Relaxed structures from a DFT study of an adlayer of Cp on Ru(0001)

They can include metastable forms and reference structures, such as a clean host or a free molecule. Learned potentials proposed many of the starting structures, and made any amorphous part.

A slab (C20H20Ru64), relaxed in rev-vdW-DF2 with the first 32 atoms held:
104
Lattice="10.8425 0 0 -5.4212 9.3898 0 0 0 22.5" pbc="T T F"
Ru 0 1.565 6
Ru 2.711 1.565 6
Ru 5.421 1.565 6
Ru 8.132 1.565 6
Ru -1.355 3.912 6
Ru 1.355 3.912 6
Ru 4.066 3.912 6
Ru 6.777 3.912 6
Ru -2.711 6.26 6
Ru 0 6.26 6
Ru 2.711 6.26 6
Ru 5.421 6.26 6
Ru -4.066 8.607 6
Ru -1.355 8.607 6
Ru 1.355 8.607 6
Ru 4.066 8.607 6
Ru 1.355 0.783 8.138
Ru 4.066 0.783 8.138
Ru 6.777 0.783 8.138
Ru 9.487 0.783 8.138
Ru 0 3.13 8.138
Ru 2.711 3.13 8.138
Ru 5.421 3.13 8.138
Ru 8.132 3.13 8.138
Ru -1.355 5.477 8.138
Ru 1.355 5.477 8.138
Ru 4.066 5.477 8.138
Ru 6.777 5.477 8.138
Ru -2.711 7.825 8.138
Ru 0 7.825 8.138
Ru 2.711 7.825 8.138
Ru 5.421 7.825 8.138
Ru 0.01 1.554 10.271
Ru 2.714 1.567 10.266
Ru 5.42 1.572 10.274
Ru 8.133 1.558 10.266
Ru -1.354 3.915 10.261
Ru 1.354 3.909 10.268
Ru 4.074 3.906 10.26
Ru 6.784 3.908 10.267
Ru -2.701 6.249 10.271
Ru 0.004 6.262 10.266
Ru 2.71 6.267 10.274
Ru 5.422 6.253 10.266
Ru -4.065 8.61 10.261
Ru -1.356 8.603 10.268
Ru 1.363 8.601 10.26
Ru 4.073 8.602 10.267
Ru 4.056 0.792 12.299
Ru 6.769 0.8 12.317
Ru 9.495 0.766 12.296
Ru 0.011 3.113 12.315
Ru 1.346 5.487 12.299
Ru 4.059 5.495 12.317
Ru 6.784 5.461 12.296
Ru -2.7 7.807 12.315
Ru 0.009 7.816 12.35
Ru 1.37 0.744 12.433
Ru 2.72 3.122 12.35
Ru 8.132 3.136 12.352
Ru 5.396 3.16 12.432
Ru -1.341 5.439 12.433
Ru 5.421 7.831 12.352
Ru 2.685 7.855 12.432
C 6.842 0.564 14.436
C -1.429 2.605 14.384
C -0.169 3.32 14.432
C 2.883 4.527 14.383
C 4.13 5.261 14.436
C -4.14 7.301 14.384
C -2.88 8.015 14.432
C 0.172 9.223 14.383
C 2.202 0.045 14.492
C 0.778 0.193 14.533
C 4.608 2.95 14.532
C 3.145 3.115 14.474
C 8.32 3.536 14.474
C 5.19 4.259 14.492
C -0.51 4.74 14.493
C -1.935 4.886 14.532
C 1.893 7.642 14.532
C 0.43 7.811 14.473
C 5.61 8.233 14.475
C 2.478 8.949 14.493
H 4.64 0.261 14.682
H 9.307 1.567 14.685
H 1.929 4.952 14.682
H 6.595 6.264 14.687
H 2.876 0.768 14.935
H 6.156 4.481 14.928
H 0.162 5.464 14.937
H 4.228 6.213 14.95
H 3.444 9.169 14.93
H 6.942 1.515 14.951
H 2.468 2.463 15.018
H 0.701 2.93 14.953
H 7.417 3.276 15.018
H -0.248 7.16 15.016
H -2.011 7.624 14.954
H 4.708 7.973 15.02
H 0.297 1.011 15.061
H 5.076 2.126 15.062
H -2.417 5.704 15.06
H 2.358 6.816 15.061

A slab (C20H20Ru64), relaxed in rev-vdW-DF2 with the first 32 atoms held:
104
Lattice="10.8425 0 0 -5.4212 9.3898 0 0 0 22.5" pbc="T T F"
Ru 0 1.565 6
Ru 2.711 1.565 6
Ru 5.421 1.565 6
Ru 8.132 1.565 6
Ru -1.355 3.912 6
Ru 1.355 3.912 6
Ru 4.066 3.912 6
Ru 6.777 3.912 6
Ru -2.711 6.26 6
Ru 0 6.26 6
Ru 2.711 6.26 6
Ru 5.421 6.26 6
Ru -4.066 8.607 6
Ru -1.355 8.607 6
Ru 1.355 8.607 6
Ru 4.066 8.607 6
Ru 1.355 0.783 8.138
Ru 4.066 0.783 8.138
Ru 6.777 0.783 8.138
Ru 9.487 0.783 8.138
Ru 0 3.13 8.138
Ru 2.711 3.13 8.138
Ru 5.421 3.13 8.138
Ru 8.132 3.13 8.138
Ru -1.355 5.477 8.138
Ru 1.355 5.477 8.138
Ru 4.066 5.477 8.138
Ru 6.777 5.477 8.138
Ru -2.711 7.825 8.138
Ru 0 7.825 8.138
Ru 2.711 7.825 8.138
Ru 5.421 7.825 8.138
Ru 0.003 1.565 10.269
Ru 2.715 1.568 10.256
Ru 5.418 1.565 10.268
Ru 8.137 1.56 10.256
Ru -1.35 3.907 10.266
Ru 1.361 3.908 10.265
Ru 4.065 3.919 10.296
Ru 6.774 3.92 10.276
Ru -2.705 6.241 10.283
Ru 2.729 6.25 10.28
Ru 5.427 6.247 10.281
Ru 0 6.257 10.255
Ru -4.059 8.606 10.264
Ru -1.343 8.594 10.259
Ru 1.36 8.616 10.255
Ru 4.061 8.619 10.258
Ru 1.343 0.763 12.316
Ru 4.068 0.77 12.341
Ru 0.005 3.13 12.299
Ru 8.134 3.14 12.315
Ru 5.415 3.151 12.313
Ru 1.382 5.462 12.306
Ru -2.693 7.818 12.291
Ru 2.71 7.846 12.284
Ru 5.4 7.839 12.3
Ru 6.776 0.786 12.352
Ru 9.455 0.792 12.422
Ru 2.725 3.087 12.407
Ru -1.329 5.492 12.412
Ru 4.101 5.493 12.416
Ru 6.769 5.502 12.386
Ru 0.006 7.808 12.36
C 5.301 6.667 14.177
H 5.25 7.823 14.182
C 2.775 0.158 14.39
C 6.973 2.15 14.399
C 8.245 2.841 14.437
C 1.182 5.478 14.423
C 1.117 6.93 14.38
C 8.656 0.517 14.527
C 7.196 0.724 14.479
C 1.518 0.868 14.456
C 3.871 1.096 14.464
C 9.284 1.808 14.495
C 1.849 2.292 14.496
C 3.275 2.44 14.501
C -0.193 5.006 14.458
C -1.076 6.131 14.528
C -0.259 7.358 14.48
C 6.546 6.06 14.62
H 6.042 2.647 14.687
H -3.419 6.689 14.687
H 1.945 7.579 14.669
H -2.562 8.498 14.683
C 4.235 5.971 14.844
H 0.648 0.436 14.95
H -0.584 1.992 14.933
H 1.183 3.039 14.913
H 3.787 3.293 14.935
H 8.352 3.811 14.911
H -0.473 4.036 14.856
H 1.997 4.927 14.881
H 6.514 0.053 14.996
H 4.798 0.874 14.986
H 3.25 6.383 14.984
H -0.541 8.252 15.033
H 3.685 9.042 15.019
H -1.982 6.067 15.119
C 6.207 5.105 15.639
C 4.833 5.058 15.771
H 6.916 4.543 16.246
H 4.289 4.465 16.507
